Relaxed structures from a DFT study of these cases:
- the reaction Ni(OCH3)* + CH3OH(g) → Ni(OCH3)2* + H* (on O) at a top Ni atom (originally bonded to 5 O) on bare NiO(100)
- the reaction Ni(OCH3)2* + 2 H* (on O) → Ni vacancy holding 2 H + Ni(OCH3)2(g) at a top Ni atom (originally bonded to 5 O) on bare NiO(100)
- the reaction Ni* + 2 CH3OH(g) → Ni vacancy holding 2 H + Ni(OCH3)2(g) at a top Ni atom (originally bonded to 5 O) on bare NiO(100)
- the etch reaction NiO(s) + 2 CH3OH(g) → Ni(OCH3)2(g) + H2O(g) of bulk NiO (Fm-3m)
- a top Ni atom (originally bonded to 5 O) carrying 1 OCH3 (the surface has 1 H on its O atoms) on bare NiO(100)
- a top Ni atom (originally bonded to 5 O) carrying 2 OCH3 (the surface has 2 H on its O atoms) on bare NiO(100)

They can include metastable forms and reference structures, such as a clean host or a free molecule. Learned potentials proposed many of the starting structures, and made any amorphous part.

A slab (C2H8Ni80O82), relaxed in r2SCAN+rVV10 with the first 64 atoms held:
172
Lattice="11.7531 0 0 2.9383 11.7208 0 0 0 27.5" pbc="T T F"
O 0 0.001 6
O 2.938 0.001 6
O 5.876 0.001 6
O 8.815 0.001 6
Ni 1.469 1.471 6.013
Ni 4.407 1.471 6.012
Ni 7.346 1.471 6.012
Ni 10.284 1.471 6.012
O 2.938 2.932 6
O 5.876 2.932 6
O 8.815 2.932 6
O 11.753 2.932 6
Ni 1.469 4.401 6.013
Ni 4.407 4.401 6.013
Ni 7.346 4.401 6.013
Ni 10.284 4.401 6.013
O 2.938 5.862 6
O 5.876 5.862 6
O 8.815 5.862 6
O 11.753 5.862 6
Ni 4.407 7.331 6.013
Ni 7.346 7.331 6.013
Ni 10.284 7.331 6.013
Ni 13.222 7.331 6.013
O 2.938 8.792 6
O 5.877 8.792 6
O 8.815 8.792 6
O 11.753 8.792 6
Ni 4.407 10.261 6.013
Ni 7.346 10.261 6.013
Ni 10.284 10.261 6.013
Ni 13.222 10.261 6.013
Ni 2.938 2.915 8.049
Ni 5.877 2.915 8.049
Ni 8.815 2.915 8.049
Ni 11.753 2.915 8.049
Ni 2.938 5.845 8.049
Ni 5.877 5.845 8.049
Ni 8.815 5.845 8.049
Ni 11.753 5.845 8.049
Ni 2.938 8.775 8.049
Ni 5.877 8.775 8.049
Ni 8.815 8.775 8.049
Ni 11.753 8.775 8.049
Ni 2.938 11.705 8.049
Ni 5.876 11.705 8.049
Ni 8.815 11.705 8.049
Ni 11.753 11.705 8.049
O 1.469 1.448 8.062
O 4.407 1.448 8.061
O 7.346 1.448 8.061
O 10.284 1.448 8.062
O 1.469 4.378 8.062
O 4.407 4.378 8.062
O 7.346 4.378 8.062
O 10.284 4.378 8.062
O 4.407 7.308 8.062
O 7.346 7.308 8.062
O 10.284 7.308 8.062
O 13.222 7.308 8.062
O 4.407 10.238 8.062
O 7.346 10.238 8.062
O 10.284 10.238 8.062
O 13.222 10.238 8.062
Ni 1.469 1.443 10.126
Ni 4.407 1.442 10.126
Ni 7.346 1.441 10.124
Ni 10.285 1.444 10.125
O 2.936 2.903 10.126
O 5.873 2.901 10.124
O 8.815 2.906 10.126
O 11.751 2.91 10.128
Ni 1.475 4.377 10.136
Ni 4.408 4.375 10.142
Ni 7.342 4.374 10.132
Ni 10.285 4.375 10.126
O 2.933 5.829 10.136
O 5.888 5.83 10.133
O 8.817 5.843 10.131
O 11.757 5.842 10.132
Ni 4.407 7.295 10.124
Ni 7.339 7.299 10.135
Ni 10.284 7.304 10.13
Ni 13.229 7.3 10.134
O 2.93 8.778 10.139
O 5.882 8.779 10.141
O 8.807 8.768 10.135
O 11.753 8.767 10.132
Ni 4.407 10.228 10.131
Ni 7.342 10.229 10.139
Ni 10.284 10.229 10.127
Ni 13.225 10.228 10.136
O 2.942 11.695 10.13
O 5.877 11.692 10.132
O 8.815 11.691 10.131
O 11.758 11.694 10.128
O 4.412 7.306 12.118
O 1.462 1.43 12.189
O 4.408 1.421 12.19
O 7.355 1.426 12.183
O 10.284 1.439 12.193
Ni 2.936 2.902 12.202
Ni 5.883 2.896 12.198
Ni 8.815 2.904 12.201
Ni 11.757 2.909 12.205
O 4.409 4.343 12.221
O 1.472 4.375 12.206
O 7.351 4.366 12.194
O 10.285 4.372 12.191
Ni 5.842 5.842 12.243
Ni 8.81 5.828 12.206
Ni 11.76 5.831 12.208
O 7.33 7.312 12.215
O 10.283 7.3 12.195
O 13.231 7.313 12.206
Ni 2.969 8.722 12.224
Ni 5.839 8.718 12.221
Ni 8.808 8.76 12.215
Ni 11.756 8.763 12.212
O 4.407 10.213 12.219
O 7.316 10.204 12.234
O 10.282 10.228 12.197
O 13.238 10.218 12.221
Ni 5.879 11.692 12.205
Ni 8.815 11.686 12.201
Ni 11.754 11.691 12.199
Ni 14.682 11.696 12.201
Ni 2.98 5.853 12.254
Ni 4.414 1.417 14.236
Ni 7.354 1.416 14.237
Ni 1.461 1.451 14.241
Ni 10.28 1.452 14.242
O 2.913 2.839 14.235
O 5.912 2.815 14.227
Ni 10.289 4.354 14.241
Ni 7.391 7.24 14.241
Ni 10.285 7.277 14.245
Ni 13.182 7.265 14.233
Ni 10.281 10.204 14.242
Ni 4.388 10.35 14.221
O 11.741 0.011 14.263
O 8.829 2.888 14.254
O 11.748 2.904 14.257
Ni 4.423 4.201 14.326
Ni 1.475 4.346 14.263
Ni 7.362 4.308 14.253
O 2.849 5.83 14.267
O 5.989 5.758 14.252
O 8.836 5.814 14.254
O 11.742 5.82 14.257
O 8.82 8.741 14.268
O 11.733 8.75 14.265
O 2.814 8.91 14.345
Ni 7.41 10.276 14.284
Ni 13.143 10.294 14.272
O 5.876 11.701 14.266
O 8.832 11.676 14.254
O 11.735 11.7 14.259
O 5.98 8.863 14.42
H 3.258 8.587 15.205
Ni 4.457 6.438 15.303
H 5.527 8.618 15.264
O 4.45 4.73 16.245
O 4.2 8.072 16.273
H 2.38 4.617 16.538
C 3.346 4.39 17.033
H 3.348 3.315 17.255
C 3.891 8.146 17.65
H 2.841 7.886 17.831
H 3.358 4.94 17.984
H 4.06 9.162 18.024
H 4.514 7.458 18.231

A slab (C2H8Ni80O82), relaxed in r2SCAN+rVV10 with the first 64 atoms held:
172
Lattice="11.7531 0 0 2.9383 11.7208 0 0 0 27.5" pbc="T T F"
O 0 0.001 6
O 2.938 0.001 6
O 5.876 0.001 6
O 8.815 0.001 6
Ni 1.469 1.471 6.013
Ni 4.407 1.471 6.012
Ni 7.346 1.471 6.012
Ni 10.284 1.471 6.012
O 2.938 2.932 6
O 5.876 2.932 6
O 8.815 2.932 6
O 11.753 2.932 6
Ni 1.469 4.401 6.013
Ni 4.407 4.401 6.013
Ni 7.346 4.401 6.013
Ni 10.284 4.401 6.013
O 2.938 5.862 6
O 5.876 5.862 6
O 8.815 5.862 6
O 11.753 5.862 6
Ni 4.407 7.331 6.013
Ni 7.346 7.331 6.013
Ni 10.284 7.331 6.013
Ni 13.222 7.331 6.013
O 2.938 8.792 6
O 5.877 8.792 6
O 8.815 8.792 6
O 11.753 8.792 6
Ni 4.407 10.261 6.013
Ni 7.346 10.261 6.013
Ni 10.284 10.261 6.013
Ni 13.222 10.261 6.013
Ni 2.938 2.915 8.049
Ni 5.877 2.915 8.049
Ni 8.815 2.915 8.049
Ni 11.753 2.915 8.049
Ni 2.938 5.845 8.049
Ni 5.877 5.845 8.049
Ni 8.815 5.845 8.049
Ni 11.753 5.845 8.049
Ni 2.938 8.775 8.049
Ni 5.877 8.775 8.049
Ni 8.815 8.775 8.049
Ni 11.753 8.775 8.049
Ni 2.938 11.705 8.049
Ni 5.876 11.705 8.049
Ni 8.815 11.705 8.049
Ni 11.753 11.705 8.049
O 1.469 1.448 8.062
O 4.407 1.448 8.061
O 7.346 1.448 8.061
O 10.284 1.448 8.062
O 1.469 4.378 8.062
O 4.407 4.378 8.062
O 7.346 4.378 8.062
O 10.284 4.378 8.062
O 4.407 7.308 8.062
O 7.346 7.308 8.062
O 10.284 7.308 8.062
O 13.222 7.308 8.062
O 4.407 10.238 8.062
O 7.346 10.238 8.062
O 10.284 10.238 8.062
O 13.222 10.238 8.062
Ni 1.472 1.439 10.13
Ni 4.405 1.443 10.133
Ni 7.344 1.444 10.129
Ni 10.286 1.438 10.126
O 2.941 2.906 10.134
O 5.874 2.907 10.137
O 8.814 2.908 10.128
O 11.752 2.903 10.125
Ni 1.47 4.372 10.127
Ni 4.407 4.375 10.143
Ni 7.343 4.373 10.137
Ni 10.284 4.371 10.123
O 2.931 5.826 10.125
O 5.888 5.825 10.145
O 8.813 5.839 10.13
O 11.751 5.838 10.123
Ni 4.408 7.301 10.121
Ni 7.342 7.301 10.136
Ni 10.283 7.304 10.123
Ni 13.226 7.306 10.123
O 2.934 8.775 10.136
O 5.887 8.774 10.141
O 8.811 8.769 10.131
O 11.75 8.771 10.123
Ni 4.407 10.223 10.14
Ni 7.341 10.232 10.138
Ni 10.283 10.237 10.124
Ni 13.229 10.228 10.135
O 2.944 11.694 10.132
O 5.875 11.694 10.137
O 8.813 11.699 10.131
O 11.755 11.698 10.129
O 4.42 7.282 12.11
O 1.467 1.429 12.197
O 4.404 1.438 12.205
O 7.35 1.442 12.197
O 10.289 1.432 12.192
Ni 2.933 2.903 12.213
Ni 5.874 2.911 12.224
Ni 8.82 2.894 12.199
Ni 11.755 2.891 12.2
O 1.464 4.365 12.189
O 4.406 4.371 12.245
O 7.34 4.384 12.215
O 10.285 4.359 12.187
Ni 8.821 5.827 12.204
Ni 11.751 5.826 12.192
Ni 2.953 5.864 12.207
Ni 5.84 5.852 12.24
O 7.34 7.293 12.218
O 10.284 7.304 12.184
O 13.207 7.305 12.176
Ni 5.849 8.719 12.231
Ni 8.818 8.773 12.202
Ni 11.751 8.774 12.192
O 4.415 10.208 12.229
O 7.339 10.218 12.22
O 10.282 10.24 12.191
O 13.232 10.219 12.206
Ni 2.941 11.677 12.209
Ni 5.876 11.683 12.221
Ni 8.815 11.701 12.204
Ni 11.761 11.69 12.206
Ni 2.971 8.711 12.262
Ni 1.467 1.409 14.248
Ni 7.353 1.421 14.245
Ni 10.294 1.399 14.243
Ni 1.424 4.323 14.235
Ni 10.307 4.335 14.237
O 2.776 5.816 14.204
O 11.733 5.809 14.243
Ni 7.502 7.313 14.245
Ni 10.308 7.284 14.234
Ni 13.127 7.31 14.201
O 11.73 8.763 14.248
Ni 10.307 10.232 14.24
Ni 4.404 1.443 14.251
O 2.904 2.872 14.262
O 5.881 2.884 14.268
O 8.848 2.859 14.255
O 11.747 2.87 14.258
Ni 4.339 4.332 14.328
Ni 7.443 4.273 14.255
O 8.893 5.813 14.253
O 2.88 8.754 14.316
O 6.065 8.849 14.314
O 8.871 8.776 14.259
Ni 4.366 10.219 14.262
Ni 13.218 10.205 14.258
Ni 7.417 10.302 14.272
O 2.938 11.675 14.26
O 5.866 11.692 14.272
O 8.834 11.71 14.262
O 11.759 11.683 14.258
O 6.187 5.809 14.375
H 5.549 8.538 15.143
H 5.737 5.779 15.254
Ni 3.647 7.007 15.371
O 4.422 5.234 16.111
O 4.71 8.18 16.323
H 2.893 4.371 17.22
C 3.96 4.629 17.293
H 6.493 8.45 17.322
H 5.863 6.784 17.366
C 5.579 7.843 17.381
H 4.515 3.705 17.494
H 4.089 5.299 18.151
H 5.103 8.053 18.345

A slab (C2H8Ni80O82), relaxed in r2SCAN+rVV10 with the first 64 atoms held:
172
Lattice="11.7531 0 0 2.9383 11.7208 0 0 0 27.5" pbc="T T F"
O 0 0.001 6
O 2.938 0.001 6
O 5.876 0.001 6
O 8.815 0.001 6
Ni 1.469 1.471 6.013
Ni 4.407 1.471 6.012
Ni 7.346 1.471 6.012
Ni 10.284 1.471 6.012
O 2.938 2.932 6
O 5.876 2.932 6
O 8.815 2.932 6
O 11.753 2.932 6
Ni 1.469 4.401 6.013
Ni 4.407 4.401 6.013
Ni 7.346 4.401 6.013
Ni 10.284 4.401 6.013
O 2.938 5.862 6
O 5.876 5.862 6
O 8.815 5.862 6
O 11.753 5.862 6
Ni 4.407 7.331 6.013
Ni 7.346 7.331 6.013
Ni 10.284 7.331 6.013
Ni 13.222 7.331 6.013
O 2.938 8.792 6
O 5.877 8.792 6
O 8.815 8.792 6
O 11.753 8.792 6
Ni 4.407 10.261 6.013
Ni 7.346 10.261 6.013
Ni 10.284 10.261 6.013
Ni 13.222 10.261 6.013
Ni 2.938 2.915 8.049
Ni 5.877 2.915 8.049
Ni 8.815 2.915 8.049
Ni 11.753 2.915 8.049
Ni 2.938 5.845 8.049
Ni 5.877 5.845 8.049
Ni 8.815 5.845 8.049
Ni 11.753 5.845 8.049
Ni 2.938 8.775 8.049
Ni 5.877 8.775 8.049
Ni 8.815 8.775 8.049
Ni 11.753 8.775 8.049
Ni 2.938 11.705 8.049
Ni 5.876 11.705 8.049
Ni 8.815 11.705 8.049
Ni 11.753 11.705 8.049
O 1.469 1.448 8.062
O 4.407 1.448 8.061
O 7.346 1.448 8.061
O 10.284 1.448 8.062
O 1.469 4.378 8.062
O 4.407 4.378 8.062
O 7.346 4.378 8.062
O 10.284 4.378 8.062
O 4.407 7.308 8.062
O 7.346 7.308 8.062
O 10.284 7.308 8.062
O 13.222 7.308 8.062
O 4.407 10.238 8.062
O 7.346 10.238 8.062
O 10.284 10.238 8.062
O 13.222 10.238 8.062
Ni 1.472 1.441 10.127
Ni 4.403 1.44 10.128
Ni 7.344 1.441 10.123
Ni 10.285 1.442 10.123
O 2.941 2.909 10.135
O 5.873 2.905 10.13
O 8.815 2.908 10.126
O 11.759 2.91 10.13
Ni 1.474 4.377 10.138
Ni 4.41 4.377 10.143
Ni 7.342 4.375 10.132
Ni 10.288 4.374 10.125
O 2.93 5.825 10.137
O 5.886 5.826 10.146
O 8.815 5.838 10.129
O 11.757 5.839 10.132
Ni 4.408 7.3 10.124
Ni 7.341 7.297 10.142
Ni 10.284 7.302 10.127
Ni 13.229 7.306 10.133
O 2.932 8.772 10.134
O 5.888 8.774 10.135
O 8.81 8.765 10.135
O 11.75 8.767 10.126
Ni 4.403 10.225 10.133
Ni 7.34 10.227 10.138
Ni 10.281 10.231 10.124
Ni 13.226 10.229 10.13
O 2.94 11.701 10.126
O 5.875 11.694 10.133
O 8.809 11.694 10.131
O 11.751 11.699 10.123
O 4.413 7.285 12.113
O 1.469 1.437 12.193
O 4.402 1.426 12.196
O 7.347 1.43 12.184
O 10.285 1.444 12.187
Ni 2.939 2.901 12.213
Ni 5.88 2.892 12.201
Ni 8.819 2.897 12.196
Ni 11.762 2.901 12.203
O 1.494 4.387 12.228
O 4.413 4.366 12.241
O 7.341 4.368 12.199
O 10.298 4.36 12.187
Ni 8.82 5.823 12.2
Ni 11.766 5.834 12.213
Ni 2.981 5.871 12.222
O 7.341 7.286 12.239
O 10.285 7.3 12.191
O 13.224 7.301 12.203
Ni 5.836 8.713 12.212
Ni 8.806 8.758 12.215
Ni 11.749 8.769 12.197
O 4.404 10.228 12.202
O 7.32 10.205 12.231
O 10.273 10.232 12.189
O 13.21 10.239 12.185
Ni 5.87 11.679 12.216
Ni 8.807 11.684 12.2
Ni 11.749 11.693 12.196
Ni 14.683 11.692 12.196
Ni 5.854 5.852 12.267
Ni 2.959 8.738 12.263
Ni 1.468 1.41 14.24
Ni 4.404 1.401 14.238
Ni 7.353 1.398 14.233
Ni 10.281 1.419 14.236
O 5.909 2.811 14.238
Ni 7.412 4.277 14.236
Ni 10.303 4.344 14.234
O 8.881 5.784 14.234
Ni 10.293 7.271 14.235
Ni 13.178 7.378 14.239
Ni 4.306 10.245 14.235
Ni 10.28 10.213 14.235
Ni 13.177 10.251 14.243
O 11.741 0.009 14.252
O 2.917 2.859 14.262
O 8.84 2.868 14.252
O 11.75 2.884 14.262
Ni 4.448 4.237 14.299
Ni 1.421 4.296 14.271
O 6.001 5.691 14.337
O 2.793 5.834 14.296
O 11.762 5.82 14.265
Ni 7.447 7.241 14.306
O 8.822 8.771 14.262
O 11.7 8.757 14.253
O 2.808 8.88 14.291
O 5.842 8.857 14.279
Ni 7.384 10.256 14.275
O 5.875 11.672 14.274
O 8.815 11.67 14.26
O 11.736 11.691 14.256
H 5.376 8.181 14.79
H 3.438 6.219 14.905
O 4.54 4.62 16.275
Ni 5.859 5.834 16.294
O 7.103 7.122 16.28
H 2.672 4.249 17.06
H 7.185 9.026 17.065
H 3.853 2.939 17.234
C 7.596 8.024 17.243
H 8.685 8.086 17.16
C 3.728 4.027 17.261
H 3.98 4.39 18.261
H 7.33 7.713 18.257

A slab (C2H8Ni80O82, net moment 2 μB), relaxed in r2SCAN+rVV10 with the first 64 atoms held:
172
Lattice="11.7531 0 0 2.9383 11.7208 0 0 0 27.5" pbc="T T F"
O 0 0.001 6
O 2.938 0.001 6
O 5.876 0.001 6
O 8.815 0.001 6
Ni 1.469 1.471 6.013
Ni 4.407 1.471 6.012
Ni 7.346 1.471 6.012
Ni 10.284 1.471 6.012
O 2.938 2.932 6
O 5.876 2.932 6
O 8.815 2.932 6
O 11.753 2.932 6
Ni 1.469 4.401 6.013
Ni 4.407 4.401 6.013
Ni 7.346 4.401 6.013
Ni 10.284 4.401 6.013
O 2.938 5.862 6
O 5.876 5.862 6
O 8.815 5.862 6
O 11.753 5.862 6
Ni 4.407 7.331 6.013
Ni 7.346 7.331 6.013
Ni 10.284 7.331 6.013
Ni 13.222 7.331 6.013
O 2.938 8.792 6
O 5.877 8.792 6
O 8.815 8.792 6
O 11.753 8.792 6
Ni 4.407 10.261 6.013
Ni 7.346 10.261 6.013
Ni 10.284 10.261 6.013
Ni 13.222 10.261 6.013
Ni 2.938 2.915 8.049
Ni 5.877 2.915 8.049
Ni 8.815 2.915 8.049
Ni 11.753 2.915 8.049
Ni 2.938 5.845 8.049
Ni 5.877 5.845 8.049
Ni 8.815 5.845 8.049
Ni 11.753 5.845 8.049
Ni 2.938 8.775 8.049
Ni 5.877 8.775 8.049
Ni 8.815 8.775 8.049
Ni 11.753 8.775 8.049
Ni 2.938 11.705 8.049
Ni 5.876 11.705 8.049
Ni 8.815 11.705 8.049
Ni 11.753 11.705 8.049
O 1.469 1.448 8.062
O 4.407 1.448 8.061
O 7.346 1.448 8.061
O 10.284 1.448 8.062
O 1.469 4.378 8.062
O 4.407 4.378 8.062
O 7.346 4.378 8.062
O 10.284 4.378 8.062
O 4.407 7.308 8.062
O 7.346 7.308 8.062
O 10.284 7.308 8.062
O 13.222 7.308 8.062
O 4.407 10.238 8.062
O 7.346 10.238 8.062
O 10.284 10.238 8.062
O 13.222 10.238 8.062
Ni 1.472 1.438 10.134
Ni 4.404 1.445 10.136
Ni 7.344 1.444 10.131
Ni 10.288 1.437 10.128
O 2.941 2.906 10.136
O 5.874 2.908 10.139
O 8.814 2.905 10.129
O 11.753 2.902 10.127
Ni 1.47 4.371 10.129
Ni 4.407 4.374 10.143
Ni 7.343 4.371 10.138
Ni 10.283 4.368 10.123
O 2.93 5.824 10.12
O 5.889 5.823 10.14
O 8.813 5.837 10.129
O 11.748 5.835 10.118
Ni 4.411 7.301 10.112
Ni 7.343 7.302 10.133
Ni 10.282 7.304 10.123
Ni 13.221 7.305 10.118
O 2.933 8.776 10.131
O 5.89 8.778 10.138
O 8.812 8.771 10.128
O 11.748 8.774 10.121
Ni 4.409 10.224 10.143
Ni 7.342 10.234 10.139
Ni 10.283 10.238 10.124
Ni 13.229 10.228 10.137
O 2.944 11.692 10.136
O 5.875 11.694 10.139
O 8.812 11.702 10.131
O 11.755 11.698 10.131
O 4.427 7.285 12.091
O 1.469 1.428 12.205
O 4.402 1.443 12.21
O 7.349 1.443 12.201
O 10.291 1.425 12.197
Ni 2.934 2.91 12.222
Ni 5.871 2.916 12.232
Ni 8.819 2.89 12.202
Ni 11.756 2.887 12.205
O 1.461 4.365 12.191
O 4.409 4.375 12.244
O 7.339 4.383 12.218
O 10.283 4.352 12.187
Ni 8.821 5.824 12.204
Ni 11.744 5.821 12.188
Ni 2.952 5.874 12.194
Ni 5.844 5.858 12.232
O 7.345 7.296 12.208
O 10.281 7.304 12.183
O 13.19 7.303 12.16
Ni 2.972 8.697 12.242
Ni 5.853 8.721 12.233
Ni 8.82 8.776 12.2
Ni 11.747 8.775 12.191
O 4.415 10.203 12.24
O 7.343 10.224 12.221
O 10.282 10.245 12.19
O 13.239 10.209 12.215
Ni 2.944 11.669 12.218
Ni 5.875 11.682 12.229
Ni 8.814 11.706 12.206
Ni 11.763 11.688 12.209
Ni 7.351 1.424 14.249
Ni 10.297 1.39 14.246
Ni 1.417 4.331 14.242
Ni 10.299 4.326 14.237
O 2.765 5.838 14.172
O 11.711 5.796 14.243
Ni 7.506 7.313 14.232
Ni 10.302 7.283 14.233
Ni 13.098 7.281 14.192
O 11.732 8.77 14.249
Ni 10.307 10.234 14.24
O 5.896 -0.001 14.266
Ni 1.47 1.407 14.255
Ni 4.402 1.461 14.258
O 2.913 2.9 14.274
O 5.868 2.905 14.28
O 8.843 2.851 14.26
O 11.749 2.859 14.262
Ni 7.437 4.271 14.262
Ni 4.325 4.408 14.321
O 8.886 5.81 14.253
O 2.903 8.674 14.277
O 6.094 8.833 14.317
O 8.879 8.78 14.257
Ni 4.377 10.192 14.282
Ni 13.217 10.187 14.266
Ni 7.422 10.304 14.271
O 2.937 11.643 14.272
O 5.865 11.693 14.28
O 11.766 11.675 14.261
O 6.177 5.804 14.356
H 5.71 5.898 15.215
H 5.553 8.561 15.161
Ni 3.6 7.119 15.262
O 4.319 5.551 16.086
O 4.568 8.378 16.218
H 2.585 4.781 16.936
C 3.618 5.048 17.202
H 5.658 7.156 17.514
C 5.129 8.117 17.483
H 4.119 4.145 17.568
H 5.844 8.911 17.729
H 3.585 5.784 18.013
H 4.358 8.107 18.262
